Relaxed structures from a DFT study of MoO2Cl2 adsorbed on Mo(110) precovered with 10.7 NH per nm²

They can include metastable forms and reference structures, such as a clean host or a free molecule. Learned potentials proposed many of the starting structures, and made any amorphous part.

A slab (Cl2H12Mo65N12O2), relaxed in rev-vdW-DF2 with the first 32 atoms held:
93
Lattice="10.9074 0 0 -3.6358 10.2836 0 0 0 27.5" pbc="T T F"
Mo 0 0 6
Mo 2.727 0 6
Mo 5.454 0 6
Mo 8.181 0 6
Mo -0.909 2.571 6
Mo 1.818 2.571 6
Mo 4.545 2.571 6
Mo 7.272 2.571 6
Mo -1.818 5.142 6
Mo 0.909 5.142 6
Mo 3.636 5.142 6
Mo 6.363 5.142 6
Mo -2.727 7.713 6
Mo 0 7.713 6
Mo 2.727 7.713 6
Mo 5.454 7.713 6
Mo 0.909 1.285 8.226
Mo 3.636 1.285 8.226
Mo 6.363 1.285 8.226
Mo 9.089 1.285 8.226
Mo 0 3.856 8.226
Mo 2.727 3.856 8.226
Mo 5.454 3.856 8.226
Mo 8.181 3.856 8.226
Mo -0.909 6.427 8.226
Mo 1.818 6.427 8.226
Mo 4.545 6.427 8.226
Mo 7.272 6.427 8.226
Mo -1.818 8.998 8.226
Mo 0.909 8.998 8.226
Mo 3.636 8.998 8.226
Mo 6.363 8.998 8.226
Mo 1.908 2.55 10.374
Mo -0.863 2.57 10.369
Mo 4.605 2.568 10.427
Mo 7.313 2.591 10.408
Mo -1.819 5.152 10.44
Mo 0.916 5.163 10.415
Mo 0.051 0.001 10.454
Mo 3.617 5.13 10.471
Mo 6.354 5.14 10.472
Mo 2.689 7.728 10.549
Mo 5.421 7.718 10.538
Mo -0.867 10.259 10.452
Mo 1.856 10.255 10.461
Mo 4.599 10.273 10.468
Mo -0.051 7.728 10.553
Mo 8.144 7.718 10.552
Mo 0.104 3.748 12.408
Mo 1.217 1.318 12.604
Mo 3.946 1.338 12.63
Mo 6.692 1.289 12.597
Mo 9.397 1.278 12.569
Mo 8.328 3.741 12.723
Mo 2.821 3.819 12.732
Mo 5.568 3.773 12.749
Mo 7.18 6.236 12.775
Mo -0.989 6.283 12.813
Mo 1.64 6.292 12.803
Mo 4.43 6.281 12.773
Mo -2.378 8.898 12.953
Mo 0.353 8.927 12.972
Mo 3.08 8.898 12.975
Mo 5.807 8.871 12.951
N 2.579 0.141 13.714
N 8.063 0.117 13.713
N 10.766 0.12 13.681
N 5.323 0.153 13.741
N 6.931 2.827 13.947
N 4.16 2.881 13.978
N 3.013 5.423 14.001
N 5.763 5.386 14.014
N 4.454 7.842 14.096
N 7.186 7.829 14.07
N -1.02 7.882 14.078
N 1.713 7.88 14.102
O 8.527 5.351 14.152
O 0.241 5.652 14.408
H 2.548 0.201 14.743
H 8.106 0.224 14.738
H 10.754 0.216 14.709
Mo -0.853 4.075 14.666
H 5.342 0.212 14.769
Cl 1.327 2.817 14.879
H 7.03 2.771 14.968
H 4.19 2.877 15.005
H 3.033 5.368 15.026
H 5.834 5.375 15.039
H -1.001 7.645 15.078
H 7.229 7.645 15.08
H 1.671 7.658 15.104
H 4.487 7.694 15.112
Cl 9.203 2.493 16.23

A slab (Cl2H12Mo65N12O2), relaxed in rev-vdW-DF2 with the first 32 atoms held:
93
Lattice="10.9074 0 0 -3.6358 10.2836 0 0 0 27.5" pbc="T T F"
Mo 0 0 6
Mo 2.727 0 6
Mo 5.454 0 6
Mo 8.181 0 6
Mo -0.909 2.571 6
Mo 1.818 2.571 6
Mo 4.545 2.571 6
Mo 7.272 2.571 6
Mo -1.818 5.142 6
Mo 0.909 5.142 6
Mo 3.636 5.142 6
Mo 6.363 5.142 6
Mo -2.727 7.713 6
Mo 0 7.713 6
Mo 2.727 7.713 6
Mo 5.454 7.713 6
Mo 0.909 1.285 8.226
Mo 3.636 1.285 8.226
Mo 6.363 1.285 8.226
Mo 9.089 1.285 8.226
Mo 0 3.856 8.226
Mo 2.727 3.856 8.226
Mo 5.454 3.856 8.226
Mo 8.181 3.856 8.226
Mo -0.909 6.427 8.226
Mo 1.818 6.427 8.226
Mo 4.545 6.427 8.226
Mo 7.272 6.427 8.226
Mo -1.818 8.998 8.226
Mo 0.909 8.998 8.226
Mo 3.636 8.998 8.226
Mo 6.363 8.998 8.226
Mo 2.703 0.048 10.42
Mo 5.438 0.015 10.435
Mo 9.969 2.6 10.438
Mo 6.362 5.112 10.436
Mo 0.9 5.198 10.436
Mo 10.875 0.015 10.47
Mo 1.76 2.623 10.486
Mo 4.526 2.584 10.453
Mo 7.292 2.56 10.507
Mo -1.833 5.19 10.471
Mo 3.621 5.164 10.489
Mo -0.034 7.742 10.476
Mo 2.718 7.726 10.457
Mo 5.45 7.695 10.465
Mo 8.173 7.717 10.474
Mo 4.542 10.265 10.463
Mo -0.054 4.231 12.625
Mo 7.176 6.132 12.611
Mo -1.843 9.245 12.613
Mo 8.962 1.028 12.747
Mo 6.247 1.233 12.749
Mo 3.5 1.418 12.72
Mo 0.73 1.549 12.693
Mo 5.348 3.8 12.718
Mo 3.571 8.934 12.748
Mo 0.844 9.116 12.723
Mo 8.258 3.567 12.777
Mo 2.613 3.981 12.777
Mo 4.488 6.386 12.766
Mo 1.745 6.57 12.768
Mo 6.395 8.796 12.797
Mo -1.075 6.722 12.935
N -0.797 2.613 13.732
N 6.896 4.559 13.904
N -0.461 10.08 13.923
N 7.655 1.965 14.001
N 4.959 2.178 13.977
N 2.173 2.332 13.967
N 4.103 4.76 13.992
N 1.3 4.928 14.008
N 3.227 7.327 14.026
N 0.461 7.548 14.008
N 5.038 9.717 14.001
N 2.281 9.901 13.984
O -3.183 9.979 13.956
O 6.262 7.184 14.144
Mo 8.076 7.964 14.63
H -0.815 2.628 14.763
H 6.81 4.679 14.921
H -0.613 10.072 14.939
H 7.634 2.008 15.027
H 4.92 2.213 15.001
H 2.117 2.322 14.992
H 4.062 4.809 15.017
H 1.214 4.965 15.03
H 0.447 7.612 15.032
H 4.964 9.712 15.025
H 2.202 9.927 15.006
H 3.213 7.336 15.053
Cl -1.685 5.901 15.37
Cl -1.913 8.945 16.588

A slab (Cl2H12Mo65N12O2), relaxed in rev-vdW-DF2 with the first 32 atoms held:
93
Lattice="10.9074 0 0 -3.6358 10.2836 0 0 0 27.5" pbc="T T F"
Mo 0 0 6
Mo 2.727 0 6
Mo 5.454 0 6
Mo 8.181 0 6
Mo -0.909 2.571 6
Mo 1.818 2.571 6
Mo 4.545 2.571 6
Mo 7.272 2.571 6
Mo -1.818 5.142 6
Mo 0.909 5.142 6
Mo 3.636 5.142 6
Mo 6.363 5.142 6
Mo -2.727 7.713 6
Mo 0 7.713 6
Mo 2.727 7.713 6
Mo 5.454 7.713 6
Mo 0.909 1.285 8.226
Mo 3.636 1.285 8.226
Mo 6.363 1.285 8.226
Mo 9.089 1.285 8.226
Mo 0 3.856 8.226
Mo 2.727 3.856 8.226
Mo 5.454 3.856 8.226
Mo 8.181 3.856 8.226
Mo -0.909 6.427 8.226
Mo 1.818 6.427 8.226
Mo 4.545 6.427 8.226
Mo 7.272 6.427 8.226
Mo -1.818 8.998 8.226
Mo 0.909 8.998 8.226
Mo 3.636 8.998 8.226
Mo 6.363 8.998 8.226
Mo -0.023 0.079 10.416
Mo 4.551 2.546 10.446
Mo 1.815 2.583 10.419
Mo 7.243 2.589 10.432
Mo 9.961 2.627 10.448
Mo -2.743 7.792 10.439
Mo 5.429 7.757 10.446
Mo 1.825 10.221 10.425
Mo 8.14 0.054 10.487
Mo 0.891 5.138 10.472
Mo 3.67 5.125 10.531
Mo 6.327 5.158 10.488
Mo 9.058 5.197 10.452
Mo -0.017 7.709 10.486
Mo 2.745 7.679 10.514
Mo -0.926 10.28 10.47
Mo 3.586 1.127 12.641
Mo 7.192 6.791 12.625
Mo 6.273 9.321 12.617
Mo 6.238 0.9 12.672
Mo 0.858 1.417 12.658
Mo 8.938 1.585 12.677
Mo 2.702 3.738 12.714
Mo 8.104 4.15 12.671
Mo 0.801 8.866 12.749
Mo 5.567 3.421 12.777
Mo -0.086 3.958 12.756
Mo 1.761 6.308 12.8
Mo -1.016 6.541 12.778
Mo -2.005 9.15 12.843
Mo 3.692 8.467 12.852
Mo 4.628 5.923 12.963
N 6.545 5.127 13.731
N 5.567 7.693 13.656
N 7.292 2.434 13.767
N 2.362 2.111 13.886
N 1.402 4.651 13.991
N -1.405 4.881 14.004
N 0.461 7.264 14.035
N -2.333 7.485 14.019
N 2.411 9.62 13.965
N -0.438 9.883 13.996
O -0.453 2.234 14.058
N 4.152 4.218 14.069
N 3.199 6.885 14.125
O 8.94 0.09 14.173
H 5.614 7.788 14.688
Mo 10.75 0.315 14.813
H 7.348 2.394 14.795
H 6.564 5.11 14.761
H 2.289 2.076 14.914
H 1.357 4.625 15.016
H -1.39 4.887 15.031
H -2.447 7.462 15.04
H 2.288 9.563 14.984
H -0.468 10.006 15.014
H 4.011 4.178 15.086
H 3.089 6.901 15.147
H 0.409 7.301 15.06
Cl 6.826 8.73 16.296
Cl 1.301 1.127 16.544

A slab (Cl2H12Mo65N12O2), relaxed in rev-vdW-DF2 with the first 32 atoms held:
93
Lattice="10.9074 0 0 -3.6358 10.2836 0 0 0 27.5" pbc="T T F"
Mo 0 0 6
Mo 2.727 0 6
Mo 5.454 0 6
Mo 8.181 0 6
Mo -0.909 2.571 6
Mo 1.818 2.571 6
Mo 4.545 2.571 6
Mo 7.272 2.571 6
Mo -1.818 5.142 6
Mo 0.909 5.142 6
Mo 3.636 5.142 6
Mo 6.363 5.142 6
Mo -2.727 7.713 6
Mo 0 7.713 6
Mo 2.727 7.713 6
Mo 5.454 7.713 6
Mo 0.909 1.285 8.226
Mo 3.636 1.285 8.226
Mo 6.363 1.285 8.226
Mo 9.089 1.285 8.226
Mo 0 3.856 8.226
Mo 2.727 3.856 8.226
Mo 5.454 3.856 8.226
Mo 8.181 3.856 8.226
Mo -0.909 6.427 8.226
Mo 1.818 6.427 8.226
Mo 4.545 6.427 8.226
Mo 7.272 6.427 8.226
Mo -1.818 8.998 8.226
Mo 0.909 8.998 8.226
Mo 3.636 8.998 8.226
Mo 6.363 8.998 8.226
Mo -0.021 0.059 10.403
Mo 1.824 2.58 10.385
Mo 9.944 2.628 10.412
Mo 0.891 5.147 10.45
Mo 9.063 5.195 10.444
Mo -2.742 7.785 10.443
Mo -0.917 10.268 10.44
Mo 8.153 0.038 10.491
Mo 4.579 2.538 10.497
Mo 7.229 2.59 10.478
Mo 3.663 5.11 10.535
Mo 6.339 5.172 10.472
Mo -0.017 7.71 10.483
Mo 2.737 7.684 10.511
Mo 5.427 7.745 10.451
Mo 1.807 10.243 10.48
Mo 0.864 1.397 12.487
Mo 2.712 3.746 12.645
Mo 7.203 6.77 12.642
Mo 6.285 9.309 12.627
Mo 3.509 1.178 12.732
Mo 8.973 1.529 12.656
Mo -0.028 3.929 12.725
Mo 8.13 4.158 12.662
Mo 6.29 0.836 12.773
Mo 1.773 6.311 12.78
Mo -0.997 6.531 12.759
Mo 0.789 8.879 12.755
Mo 4.659 5.947 12.944
Mo 3.692 8.454 12.851
Mo -1.983 9.16 12.856
Mo 5.581 3.362 12.966
N 7.429 2.439 13.748
N 5.591 7.705 13.702
N 6.567 5.099 13.777
O -0.36 2.239 13.939
N 4.095 4.263 14.03
N 1.442 4.611 13.962
N -1.349 4.86 13.98
N 0.479 7.258 14.019
N -2.316 7.467 14.005
N 2.424 9.531 14.008
N -0.464 9.869 14.037
N 4.928 1.751 14.064
N 3.208 6.864 14.108
O 9.141 0.143 14.25
Mo 0.093 0.396 14.749
H 5.629 7.795 14.732
H 7.452 2.385 14.778
H 6.621 5.141 14.805
H 3.885 4.231 15.035
H 1.439 4.578 14.988
H -1.327 4.872 15.007
H 0.438 7.282 15.045
H -2.402 7.468 15.029
H 2.244 9.484 15.019
H 4.848 1.662 15.085
H 3.104 6.893 15.13
H -0.433 9.978 15.058
Cl 1.657 1.568 16.147
Cl 7.273 8.936 16.353

A slab (Cl2H12Mo65N12O2), relaxed in rev-vdW-DF2 with the first 32 atoms held:
93
Lattice="10.9074 0 0 -3.6358 10.2836 0 0 0 27.5" pbc="T T F"
Mo 0 0 6
Mo 2.727 0 6
Mo 5.454 0 6
Mo 8.181 0 6
Mo -0.909 2.571 6
Mo 1.818 2.571 6
Mo 4.545 2.571 6
Mo 7.272 2.571 6
Mo -1.818 5.142 6
Mo 0.909 5.142 6
Mo 3.636 5.142 6
Mo 6.363 5.142 6
Mo -2.727 7.713 6
Mo 0 7.713 6
Mo 2.727 7.713 6
Mo 5.454 7.713 6
Mo 0.909 1.285 8.226
Mo 3.636 1.285 8.226
Mo 6.363 1.285 8.226
Mo 9.089 1.285 8.226
Mo 0 3.856 8.226
Mo 2.727 3.856 8.226
Mo 5.454 3.856 8.226
Mo 8.181 3.856 8.226
Mo -0.909 6.427 8.226
Mo 1.818 6.427 8.226
Mo 4.545 6.427 8.226
Mo 7.272 6.427 8.226
Mo -1.818 8.998 8.226
Mo 0.909 8.998 8.226
Mo 3.636 8.998 8.226
Mo 6.363 8.998 8.226
Mo 5.438 0.031 10.442
Mo 8.161 0.079 10.437
Mo 6.335 5.202 10.448
Mo 8.181 7.705 10.438
Mo 5.435 7.788 10.444
Mo -0.883 10.233 10.44
Mo 0.003 0.012 10.451
Mo 1.837 2.511 10.472
Mo 4.526 2.589 10.461
Mo 7.25 2.638 10.456
Mo 9.985 2.597 10.457
Mo 0.922 5.103 10.495
Mo 3.608 5.143 10.462
Mo 9.081 5.139 10.455
Mo -0.001 7.669 10.491
Mo 2.682 7.73 10.501
Mo 0.927 1.162 12.634
Mo 3.691 0.869 12.715
Mo 6.243 1.678 12.678
Mo 0.005 3.695 12.73
Mo 5.336 4.253 12.685
Mo 4.427 6.793 12.654
Mo -1.919 8.911 12.716
Mo 6.237 9.058 12.674
Mo 3.504 9.438 12.677
Mo 9.049 1.372 12.777
Mo 2.768 3.502 12.771
Mo 8.095 3.968 12.758
Mo 1.901 6.012 12.819
Mo -0.96 6.324 12.761
Mo 7.179 6.53 12.757
Mo 0.994 8.519 12.781
N 4.545 2.556 13.693
N 2.873 7.747 13.708
N 3.685 5.149 13.786
N 1.791 10.266 13.756
N 2.191 0.17 14.009
N 7.709 2.332 14.002
N -1.308 4.665 13.963
N 6.773 4.91 14.014
N -2.261 7.351 14.01
N 5.854 7.501 13.973
N 5.003 10.034 13.982
O -0.314 2.099 14.052
N 0.491 6.91 14.062
H 4.512 2.554 14.729
H 2.815 7.737 14.736
H 5.449 0.019 14.787
H 3.735 5.103 14.815
H 2.095 0.12 15.034
H 7.726 2.361 15.028
H -1.278 4.697 14.988
H 6.765 4.938 15.041
H -2.307 7.362 15.036
H 5.803 7.582 14.995
H 5.031 10.049 15.008
H 0.429 6.859 15.087
Mo 1.108 2.927 15.251
O 0.567 4.351 15.977
Cl 3.207 2.869 16.392
Cl 0.513 1.042 16.614

A slab (Cl2H12Mo65N12O2, net moment 0.7 μB), relaxed in rev-vdW-DF2 with the first 32 atoms held:
93
Lattice="10.9074 0 0 -3.6358 10.2836 0 0 0 27.5" pbc="T T F"
Mo 0 0 6
Mo 2.727 0 6
Mo 5.454 0 6
Mo 8.181 0 6
Mo -0.909 2.571 6
Mo 1.818 2.571 6
Mo 4.545 2.571 6
Mo 7.272 2.571 6
Mo -1.818 5.142 6
Mo 0.909 5.142 6
Mo 3.636 5.142 6
Mo 6.363 5.142 6
Mo -2.727 7.713 6
Mo 0 7.713 6
Mo 2.727 7.713 6
Mo 5.454 7.713 6
Mo 0.909 1.285 8.226
Mo 3.636 1.285 8.226
Mo 6.363 1.285 8.226
Mo 9.089 1.285 8.226
Mo 0 3.856 8.226
Mo 2.727 3.856 8.226
Mo 5.454 3.856 8.226
Mo 8.181 3.856 8.226
Mo -0.909 6.427 8.226
Mo 1.818 6.427 8.226
Mo 4.545 6.427 8.226
Mo 7.272 6.427 8.226
Mo -1.818 8.998 8.226
Mo 0.909 8.998 8.226
Mo 3.636 8.998 8.226
Mo 6.363 8.998 8.226
Mo 1.828 2.529 10.442
Mo 0.918 5.099 10.441
Mo 0.008 7.669 10.44
Mo -0.899 10.241 10.442
Mo 0.004 0.018 10.482
Mo 5.414 0.018 10.46
Mo 8.151 0.076 10.453
Mo -0.907 2.588 10.487
Mo 4.505 2.588 10.463
Mo 7.242 2.647 10.459
Mo -1.816 5.157 10.489
Mo 3.596 5.159 10.461
Mo 6.335 5.216 10.457
Mo -2.723 7.728 10.485
Mo 2.688 7.731 10.459
Mo 5.426 7.786 10.452
Mo 3.673 0.915 12.708
Mo 0.922 1.078 12.726
Mo 6.228 1.703 12.692
Mo 2.762 3.485 12.706
Mo 0.012 3.649 12.727
Mo 5.318 4.277 12.69
Mo 1.852 6.055 12.7
Mo -0.898 6.219 12.724
Mo 4.409 6.848 12.686
Mo 0.944 8.631 12.697
Mo -1.808 8.791 12.724
Mo 6.271 9.085 12.741
Mo 3.502 9.419 12.681
Mo 8.996 1.377 12.756
Mo 8.084 3.943 12.77
Mo 7.177 6.512 12.759
N 5.415 0.01 13.722
N 4.505 2.59 13.729
N 3.592 5.162 13.717
N 2.677 7.73 13.703
N -0.346 2.063 13.986
N 7.678 2.321 14.02
N -1.253 4.638 13.99
N 6.763 4.901 14.021
N -2.164 7.21 13.985
N 5.865 7.477 14.003
N -3.079 9.777 13.981
N 4.959 10.04 13.991
H 3.621 5.181 14.748
H 2.67 7.755 14.735
H 4.529 2.573 14.759
H 1.835 10.222 14.752
H -0.435 2.064 15.008
H 7.662 2.323 15.047
H -1.333 4.656 15.012
H 6.722 4.941 15.047
H -2.255 7.232 15.006
H 5.85 7.524 15.028
H -3.204 9.779 15
H 4.982 10.028 15.02
O 2.596 9.028 16.535
O 5.44 9.195 16.88
Cl 4.164 6.149 17.063
Mo 3.977 8.439 17.38
Cl 3.693 8.558 19.644

A slab (Cl2H12Mo65N12O2), relaxed in rev-vdW-DF2 with the first 32 atoms held:
93
Lattice="10.9074 0 0 -3.6358 10.2836 0 0 0 27.5" pbc="T T F"
Mo 0 0 6
Mo 2.727 0 6
Mo 5.454 0 6
Mo 8.181 0 6
Mo -0.909 2.571 6
Mo 1.818 2.571 6
Mo 4.545 2.571 6
Mo 7.272 2.571 6
Mo -1.818 5.142 6
Mo 0.909 5.142 6
Mo 3.636 5.142 6
Mo 6.363 5.142 6
Mo -2.727 7.713 6
Mo 0 7.713 6
Mo 2.727 7.713 6
Mo 5.454 7.713 6
Mo 0.909 1.285 8.226
Mo 3.636 1.285 8.226
Mo 6.363 1.285 8.226
Mo 9.089 1.285 8.226
Mo 0 3.856 8.226
Mo 2.727 3.856 8.226
Mo 5.454 3.856 8.226
Mo 8.181 3.856 8.226
Mo -0.909 6.427 8.226
Mo 1.818 6.427 8.226
Mo 4.545 6.427 8.226
Mo 7.272 6.427 8.226
Mo -1.818 8.998 8.226
Mo 0.909 8.998 8.226
Mo 3.636 8.998 8.226
Mo 6.363 8.998 8.226
Mo 0.001 0.005 10.444
Mo 8.151 0.069 10.429
Mo 4.533 2.595 10.418
Mo 7.253 2.632 10.44
Mo 9.977 2.584 10.428
Mo 6.341 5.204 10.428
Mo 5.441 7.776 10.397
Mo 5.416 0.047 10.476
Mo 1.835 2.53 10.454
Mo 0.915 5.112 10.548
Mo 9.081 5.141 10.457
Mo 3.581 5.155 10.485
Mo -2.722 7.722 10.466
Mo 2.685 7.771 10.488
Mo -0.874 10.227 10.482
Mo 0.017 7.68 10.567
Mo 0.873 1.184 12.561
Mo 5.356 4.205 12.644
Mo 4.404 6.784 12.589
Mo 8.975 1.373 12.721
Mo 6.231 1.68 12.668
Mo 7.162 6.52 12.728
Mo 6.228 9.056 12.669
Mo 3.533 9.397 12.657
Mo 3.667 0.82 12.802
Mo 2.844 3.429 12.751
Mo -0.048 3.699 12.755
Mo 8.091 3.953 12.751
Mo -1.014 6.3 12.779
Mo -1.997 8.932 12.839
Mo 1.881 5.922 12.98
Mo 0.965 8.508 12.957
N 3.79 5.139 13.727
N 2.86 7.705 13.719
N 1.943 10.267 13.723
N 4.534 2.522 13.766
N 5.797 7.455 13.91
O -0.397 2.006 14.007
N 7.687 2.315 13.986
N -1.335 4.643 14.007
N 6.753 4.905 13.982
N -2.309 7.261 14.021
N 1.425 4.192 14.069
N 0.44 6.876 14.116
N -0.495 9.507 14.051
O 5.105 10.067 14.105
Mo 10.729 0.127 14.733
H 2.923 7.735 14.748
H 5.568 0.015 14.754
H 4.571 2.535 14.797
H 3.817 5.098 14.756
H 5.8 7.584 14.932
H 7.723 2.307 15.013
H -1.326 4.646 15.034
H 6.734 4.96 15.006
H -2.389 7.262 15.045
H 1.301 4.074 15.083
H 0.264 6.871 15.128
H -0.584 9.613 15.071
Cl 1.631 1.098 16.012
Cl 7.008 8.763 16.434

A slab (H12Mo64N12), relaxed in rev-vdW-DF2 with the first 32 atoms held:
88
Lattice="10.9074 0 0 -3.6358 10.2836 0 0 0 27.5" pbc="T T F"
Mo 0 0 6
Mo 2.727 0 6
Mo 5.454 0 6
Mo 8.181 0 6
Mo -0.909 2.571 6
Mo 1.818 2.571 6
Mo 4.545 2.571 6
Mo 7.272 2.571 6
Mo -1.818 5.142 6
Mo 0.909 5.142 6
Mo 3.636 5.142 6
Mo 6.363 5.142 6
Mo -2.727 7.713 6
Mo 0 7.713 6
Mo 2.727 7.713 6
Mo 5.454 7.713 6
Mo 0.909 1.285 8.226
Mo 3.636 1.285 8.226
Mo 6.363 1.285 8.226
Mo 9.089 1.285 8.226
Mo 0 3.856 8.226
Mo 2.727 3.856 8.226
Mo 5.454 3.856 8.226
Mo 8.181 3.856 8.226
Mo -0.909 6.427 8.226
Mo 1.818 6.427 8.226
Mo 4.545 6.427 8.226
Mo 7.272 6.427 8.226
Mo -1.818 8.998 8.226
Mo 0.909 8.998 8.226
Mo 3.636 8.998 8.226
Mo 6.363 8.998 8.226
Mo 0.013 0.014 10.425
Mo 8.161 0.081 10.416
Mo 4.532 2.593 10.429
Mo 7.238 2.641 10.423
Mo 9.965 2.578 10.431
Mo 6.34 5.202 10.445
Mo 5.447 7.783 10.423
Mo 5.42 0.044 10.457
Mo 1.836 2.515 10.469
Mo 3.592 5.144 10.495
Mo 9.069 5.142 10.465
Mo 2.687 7.747 10.494
Mo 8.17 7.717 10.46
Mo -0.871 10.23 10.462
Mo 0.914 5.101 10.556
Mo 0.01 7.678 10.561
Mo 0.83 1.204 12.556
Mo 9.083 1.301 12.589
Mo 4.427 6.771 12.633
Mo 3.487 9.325 12.574
Mo 6.298 1.642 12.657
Mo 0 3.712 12.709
Mo 5.394 4.198 12.673
Mo -2.013 8.942 12.713
Mo 6.191 9.111 12.667
Mo 3.704 0.834 12.782
Mo 2.881 3.404 12.785
Mo 8.141 3.922 12.766
Mo -1.028 6.289 12.787
Mo 7.135 6.532 12.775
Mo 1.891 5.916 12.993
Mo 0.914 8.484 12.956
N 2.837 7.693 13.706
N 1.945 10.232 13.684
N 4.613 2.507 13.779
N 3.799 5.121 13.763
N 7.827 2.197 13.95
N -1.282 4.605 14.014
N 6.806 4.886 14.018
N -2.312 7.326 14.003
N 5.788 7.588 13.988
N -0.582 9.575 14.026
N 1.422 4.129 14.08
N 0.433 6.863 14.131
H 2.861 7.764 14.734
H 1.942 10.25 14.716
H 4.679 2.519 14.808
H 3.833 5.078 14.792
H 7.862 2.195 14.976
H -1.251 4.633 15.041
H 6.803 4.911 15.045
H -2.319 7.372 15.03
H 5.746 7.598 15.014
H -0.7 9.487 15.043
H 1.299 4.152 15.1
H 0.236 6.847 15.141
